Relaxed crystal structures

W3C15As2O15 (P-1), relaxed in r2SCAN+rVV10:
{"group": "P-1", "cell": {"a": 6.806, "b": 10.49, "c": 16.669, "alpha": 87.38, "beta": 83.25, "gamma": 72.79}, "sites": [["W", "2i", 0.0578, 0.4801, 0.3031], ["W", "2i", 0.1284, 0.2217, 0.0873], ["W", "2i", 0.2482, 0.0293, 0.3301], ["C", "2i", -0.0001, 0.66, 0.3489], ["C", "2i", 0.0385, 0.9507, 0.6087], ["C", "2i", 0.066, 0.5783, 0.5888], ["C", "2i", 0.076, 0.5917, 0.915], ["C", "2i", 0.1053, 0.8649, 0.9031], ["C", "2i", 0.1201, 0.2169, 0.9683], ["C", "2i", 0.1897, 0.9153, 0.2451], ["C", "2i", 0.1874, 0.5407, 0.1963], ["C", "2i", 0.2317, 0.4428, 0.7335], ["C", "2i", 0.3029, 0.1339, 0.4212], ["C", "2i", 0.3291, 0.0339, 0.0838], ["C", "2i", 0.3339, 0.4379, 0.3509], ["C", "2i", 0.3415, 0.8569, 0.3902], ["C", "2i", 0.3732, 0.2968, 0.0526], ["C", "2i", 0.4473, 0.0174, 0.716], ["As", "2i", 0.0301, 0.7554, 0.7457], ["As", "2i", 0.3105, 0.2389, 0.2283], ["O", "2i", 0.0367, 0.2358, 0.6239], ["O", "2i", 0.1181, 0.2174, 0.8997], ["O", "2i", 0.1327, 0.606, 0.5265], ["O", "2i", 0.1608, 0.8431, 0.2018], ["O", "2i", 0.1935, 0.9435, 0.5712], ["O", "2i", 0.1912, 0.4878, 0.9202], ["O", "2i", 0.2309, 0.9174, 0.9038], ["O", "2i", 0.2632, 0.572, 0.1369], ["O", "2i", 0.2749, 0.0484, 0.7392], ["O", "2i", 0.3307, 0.1893, 0.4743], ["O", "2i", 0.394, 0.3889, 0.7507], ["O", "2i", 0.3976, 0.7539, 0.4202], ["O", "2i", 0.4391, 0.9276, 0.0785], ["O", "2i", 0.4845, 0.4194, 0.3798], ["O", "2i", 0.5091, 0.3358, 0.0289]]}

Tl6W2TeO18 (P321), relaxed in r2SCAN+rVV10:
{"group": "P321", "cell": {"a": 9.096, "c": 4.983}, "sites": [["Tl", "3e", 0.3819, 0, 0], ["Tl", "3f", 0.7176, 0, 0.5], ["Te", "1a", 0, 0, 0], ["W", "2d", "1/3", "2/3", 0.4993], ["O", "6g", 0.1233, 0.9231, 0.782], ["O", "6g", 0.4014, 0.537, 0.7216], ["O", "6g", 0.2438, 0.7766, 0.2812]]}

Tl4WTeO12 (P321), relaxed in r2SCAN+rVV10:
{"group": "P321", "cell": {"a": 9.093, "c": 9.964}, "sites": [["Tl", "3e", 0.385, 0, 0], ["Tl", "3f", 0.3785, 0, 0.5], ["Tl", "6g", 0.717, -0.0027, 0.2498], ["Te", "1a", 0, 0, 0], ["W", "1b", 0, 0, 0.5], ["Te", "2d", "1/3", "2/3", 0.2521], ["W", "2d", "1/3", "2/3", 0.7493], ["O", "6g", 0.1254, 0.9278, 0.391], ["O", "6g", 0.1234, 0.9227, 0.8911], ["O", "6g", 0.4008, 0.5354, 0.3629], ["O", "6g", 0.4007, 0.5369, 0.8601], ["O", "6g", 0.2447, 0.7787, 0.1411], ["O", "6g", 0.2409, 0.7747, 0.6402]]}

Tl2WO6 (P2/c), relaxed in r2SCAN+rVV10:
{"group": "P2/c", "cell": {"a": 7.48, "b": 5.254, "c": 11.917, "beta": 98.9}, "sites": [["Tl", "2e", 0, 0.7662, 0.25], ["Tl", "2f", 0.5, 0.7089, 0.25], ["Tl", "4g", 0.2146, 0.2396, 0.0949], ["W", "4g", 0.2769, 0.258, 0.3982], ["O", "4g", 0.1514, 0.5402, 0.4354], ["O", "4g", 0.5006, 0.3999, 0.3907], ["O", "4g", 0.308, 1.0147, 0.2821], ["O", "4g", 0.3416, 0.1141, 0.5355], ["O", "4g", 0.0382, 0.0769, 0.3771], ["O", "4g", 0.2206, 0.5025, 0.2357]]}

Tl6W2TeO18 (P21), relaxed in r2SCAN+rVV10:
{"group": "P2_1", "cell": {"a": 4.975, "b": 9.086, "c": 15.733, "beta": 90.34}, "sites": [["Tl", "2a", -0.0026, 0.383, 0.7491], ["Tl", "2a", -0.0027, 0.8129, 0.9416], ["Tl", "2a", 0.0025, 0.3041, 0.4415], ["Tl", "2a", 0.5035, 0.7205, 0.7504], ["Tl", "2a", 0.4947, 0.643, 0.1098], ["Tl", "2a", 0.5054, 0.1365, 0.6094], ["W", "2a", 0.0014, 0.0002, 0.7494], ["W", "2a", 0.4977, 0.497, 0.5838], ["Te", "2a", 0.503, 0.0018, 0.0834], ["O", "2a", 0.7767, 0.1643, 0.7145], ["O", "2a", 0.7875, 0.6623, 0.213], ["O", "2a", 0.7787, 0.9735, 0.8486], ["O", "2a", 0.7892, 0.4744, 0.3498], ["O", "2a", 0.7726, 0.8684, 0.6859], ["O", "2a", 0.7888, 0.3636, 0.188], ["O", "2a", 0.7275, 0.1338, 0.0186], ["O", "2a", 0.7144, 0.6324, 0.5164], ["O", "2a", 0.7202, 0.0327, 0.1844], ["O", "2a", 0.7265, 0.5345, 0.6805], ["O", "2a", 0.7243, 0.8363, 0.051], ["O", "2a", 0.7214, 0.3367, 0.5496], ["O", "2a", 0.2787, 0.8561, 0.1379], ["O", "2a", 0.2814, 0.3539, 0.6384], ["O", "2a", 0.2837, 0.992, 0.9816], ["O", "2a", 0.2731, 0.4908, 0.4845], ["O", "2a", 0.2808, 0.1578, 0.128], ["O", "2a", 0.2806, 0.6545, 0.6295]]}

Tl6W2TeO18 (P3), relaxed in r2SCAN+rVV10:
{"group": "P3", "cell": {"a": 9.087, "c": 4.971}, "sites": [["Tl", "3d", 0.3851, 0.0048, 0], ["Tl", "3d", 0.7177, -0.0042, 0.5007], ["W", "1a", 0, 0, 0.0064], ["Te", "1b", "1/3", "2/3", 0.4995], ["W", "1c", "2/3", "1/3", 0.4982], ["O", "3d", 0.126, 0.9274, 0.7928], ["O", "3d", 0.9281, 0.126, 0.2285], ["O", "3d", 0.4007, 0.535, 0.7214], ["O", "3d", 0.5357, 0.399, 0.2775], ["O", "3d", 0.2448, 0.7797, 0.2787], ["O", "3d", 0.7727, 0.2393, 0.7204]]}

Tl6W2TeO18 (P42/mnm), relaxed in r2SCAN+rVV10:
{"group": "P4_2/mnm", "cell": {"a": 4.9, "c": 29.809}, "sites": [["Te", "2a", 0, 0, 0], ["W", "4e", 0, 0, 0.3331], ["Tl", "4e", 0, 0, 0.112], ["Tl", "4e", 0, 0, 0.2211], ["Tl", "4e", 0, 0, 0.4449], ["O", "4f", 0.2778, 0.2778, 0], ["O", "8j", 0.2766, 0.2766, 0.3333], ["O", "8j", 0.3161, 0.3161, 0.1186], ["O", "8j", 0.3142, 0.3142, 0.2148], ["O", "8j", 0.3158, 0.3158, 0.4508]]}

Tl6W2TeO18 (P321), relaxed in r2SCAN+rVV10:
{"group": "P321", "cell": {"a": 9.085, "c": 9.948}, "sites": [["Tl", "3e", 0.3868, 0, 0], ["Tl", "3f", 0.3795, 0, 0.5], ["Tl", "6g", 0.7193, -0.0011, 0.249], ["W", "1a", 0, 0, 0], ["W", "1b", 0, 0, 0.5], ["Te", "2d", "1/3", "2/3", 0.2515], ["W", "2d", "1/3", "2/3", 0.7487], ["O", "6g", 0.1257, 0.9281, 0.3906], ["O", "6g", 0.1266, 0.9276, 0.8916], ["O", "6g", 0.4006, 0.5348, 0.3621], ["O", "6g", 0.3985, 0.5352, 0.8603], ["O", "6g", 0.2434, 0.7777, 0.1401], ["O", "6g", 0.2413, 0.7749, 0.6395]]}
